Relaxed structures: P3221 SiO2(10-11) on Fd-3m C(111)

2 cells of SiO2(10-11) on 12 of C(111), with [1-210] along [10-1]; the film is strained by +3.3% and −4.4% in the plane and +0.1% along its normal. The learned potential PET-MAD placed the film on the substrate, for up to three pairs of terminations. DFT then relaxed up to 6 Å on each side of the interface, with the rest of the substrate held and the rest of the film rigid, and the same atoms of each slab alone.

The strained slab of P3221 SiO2(10-11) alone (72 O and 36 Si atoms), relaxed in r2SCAN+rVV10:
108
Lattice="-5.0329 0 0 0 -13.0759 0 0 0 32" pbc="T T F"
O -4.979 -6.504 6.75
O -4.357 -3.292 6.789
O -1.395 -9.135 6.936
O -3.432 -0.462 6.855
O -0.439 -11.679 7.049
Si -1.637 -10.692 7.331
Si -4.403 -4.907 7.269
O -2.824 -5.197 7.369
Si -0.59 -7.797 7.617
Si -3.843 -1.898 7.592
O -3.016 -11.237 7.808
Si -4.336 -12.54 7.978
O -4.579 -8.636 8.531
O -0.385 -4.771 8.517
O -4.948 -1.043 8.46
O -1.666 -7.102 8.609
Si -1.832 -5.481 8.614
O -2.598 -2.375 8.553
O -4.793 -11.886 9.506
O -2.517 -4.928 9.934
Si -2.064 -1.95 10.04
Si -4.31 -8.445 10.13
O -1.821 -0.362 10.23
O -4.247 -6.848 10.282
O -2.933 -9.183 10.456
O -0.751 -2.76 10.505
Si -0.701 -12.39 10.75
Si -3.402 -5.717 11.019
O -0.432 -8.909 11.147
O -3.236 -2.336 11.08
O -1.592 -11.187 11.39
Si -4.582 -3.057 11.52
Si -1.827 -9.61 11.551
O -4.411 -4.669 11.656
O -4.873 -12.962 12.012
O -2.356 -6.424 12.012
O -2.357 -9.176 13.039
O -4.873 -2.638 13.039
Si -4.357 -12.552 13.487
O -4.25 -10.945 13.548
Si -1.841 -6.014 13.487
O -1.733 -4.407 13.548
O -0.38 -6.637 13.756
O -2.897 -0.099 13.756
Si -3.295 -9.825 14.188
Si -0.778 -3.287 14.188
O -0.381 -13.016 14.618
O -2.897 -6.478 14.618
O -4.252 -8.706 14.828
O -1.735 -2.168 14.828
Si -4.358 -7.099 14.888
Si -1.842 -0.561 14.888
O -2.356 -10.472 15.336
O -4.873 -3.934 15.336
O -4.873 -6.687 16.362
O -2.357 -0.149 16.362
Si -1.841 -10.063 16.811
Si -4.357 -3.525 16.811
O -1.733 -8.456 16.872
O -4.25 -1.918 16.872
O -0.38 -10.685 17.079
O -2.897 -4.147 17.079
Si -0.778 -7.335 17.511
Si -3.295 -0.797 17.511
O -2.897 -10.526 17.941
O -0.381 -3.988 17.941
O -4.252 -12.755 18.152
Si -4.358 -11.147 18.211
O -1.735 -6.217 18.152
Si -1.842 -4.609 18.211
O -4.873 -7.983 18.66
O -2.356 -1.445 18.66
O -4.873 -10.735 19.686
O -2.357 -4.197 19.686
Si -4.357 -7.573 20.134
Si -1.841 -1.035 20.134
O -1.733 -12.504 20.195
O -4.25 -5.966 20.195
O -2.93 -8.235 20.466
O -0.413 -1.698 20.466
Si -0.768 -11.387 20.827
Si -3.284 -4.849 20.827
O -0.415 -8.001 21.252
O -2.932 -1.463 21.252
O -1.686 -10.275 21.53
O -4.203 -3.737 21.53
Si -1.847 -8.661 21.597
Si -4.364 -2.123 21.597
O -4.842 -12.104 21.929
O -2.326 -5.566 21.929
O -2.336 -8.247 23.084
O -4.853 -1.709 23.084
Si -4.237 -11.644 23.355
O -4.144 -10.061 23.382
Si -1.72 -5.106 23.355
O -1.628 -3.523 23.382
O -2.83 -12.455 23.596
O -0.313 -5.917 23.596
Si -3.073 -9.168 24.287
Si -0.556 -2.63 24.287
Si -1.583 -13.002 24.367
Si -4.099 -6.464 24.367
O -0.242 -12.197 24.494
O -2.758 -5.659 24.494
O -4.09 -7.93 24.915
O -1.574 -1.392 24.915
O -2.24 -10.043 25.233
O -4.756 -3.506 25.233

The strained slab of P3221 SiO2(10-11) alone (72 O and 36 Si atoms), relaxed in r2SCAN+rVV10:
108
Lattice="-5.0329 0 0 0 -13.0759 0 0 0 34.56" pbc="T T F"
O -3.089 -0.652 6.932
Si -2.463 -1.134 8.235
O -0.604 -5.342 8.338
O -2.132 -2.833 8.341
O -5.012 -8.532 8.431
O -1.009 -0.513 8.746
Si -0.025 -6.799 8.88
O -3.465 -6.687 9.015
Si -1.319 -3.953 9.113
O -4.835 -11.266 9.19
Si -4.401 -9.771 9.232
Si -4.879 -12.991 9.615
O -3.446 -0.626 9.568
O -1.028 -7.079 10.118
O -0.239 -3.197 10.075
O -3.209 -9.451 10.244
Si -2.456 -6.312 10.231
O -2.302 -4.72 10.2
O -0.31 -12.926 11.201
O -3.11 -6.894 11.57
Si -2.628 -9.884 11.746
Si -0.055 -3.389 11.665
O -2.408 -11.461 11.786
O -4.895 -4.985 11.839
O -1.187 -9.194 12.015
O -3.813 -2.556 12.141
Si -1.346 -12.554 12.37
Si -4.045 -6.079 12.602
O -1.287 -3.034 12.646
O -3.727 -9.431 12.82
O -2.244 -0.66 12.998
Si -2.592 -2.23 13.123
Si -0.115 -8.759 13.162
O -0.019 -7.152 13.234
O -0.524 -11.91 13.63
O -3.04 -5.372 13.63
O -0.525 -9.157 14.656
O -3.041 -2.619 14.656
Si -0.008 -12.319 15.105
Si -2.525 -5.782 15.105
O -2.417 -7.388 15.166
O -4.934 -0.85 15.166
O -3.581 -11.697 15.373
O -1.064 -5.159 15.373
Si -1.462 -8.509 15.805
Si -3.979 -1.971 15.805
O -1.065 -11.856 16.235
O -3.581 -5.318 16.235
O -2.419 -9.627 16.446
O -4.936 -3.09 16.446
Si -2.526 -11.235 16.505
Si -0.009 -4.697 16.505
O -0.524 -7.861 16.953
O -3.04 -1.323 16.953
O -3.041 -11.647 17.979
O -0.525 -5.109 17.979
Si -0.008 -8.271 18.428
Si -2.525 -1.733 18.428
O -4.934 -9.878 18.489
O -2.417 -3.34 18.489
O -3.581 -7.648 18.697
O -1.064 -1.111 18.697
Si -3.979 -10.999 19.128
Si -1.462 -4.46 19.128
O -1.065 -7.807 19.559
O -3.581 -1.269 19.559
O -4.936 -12.117 19.769
Si -2.526 -7.186 19.829
O -2.419 -5.579 19.769
Si -0.009 -0.648 19.829
O -3.04 -10.351 20.277
O -0.524 -3.813 20.277
O -3.041 -7.598 21.303
O -0.525 -1.06 21.303
O -2.417 -12.367 21.812
Si -2.525 -10.761 21.752
O -4.934 -5.829 21.812
Si -0.008 -4.223 21.752
O -1.079 -10.111 22.057
O -3.595 -3.573 22.057
Si -3.946 -6.924 22.457
Si -1.43 -0.386 22.457
O -3.57 -10.276 22.907
O -1.053 -3.738 22.907
Si -5.029 -9.636 23.145
O -4.896 -8.042 23.128
Si -2.512 -3.098 23.145
O -2.379 -1.504 23.128
O -0.429 -12.817 23.533
O -2.946 -6.279 23.533
O -0.546 -10.037 24.651
O -3.062 -3.499 24.651
Si -2.391 -6.541 25.04
Si -4.908 -0.003 25.04
O -3.427 -12.47 25.103
O -0.91 -5.932 25.103
O -2.372 -8.197 25.224
O -4.889 -1.659 25.224
Si -1.773 -9.592 25.556
Si -4.289 -3.054 25.556
O -0.945 -12.547 26.08
O -3.462 -6.009 26.08
Si -2.51 -12.316 26.506
Si -5.027 -5.778 26.506
O -2.457 -10.565 26.553
O -4.973 -4.027 26.553
O -0.603 -6.572 27.659
O -3.12 -0.034 27.659
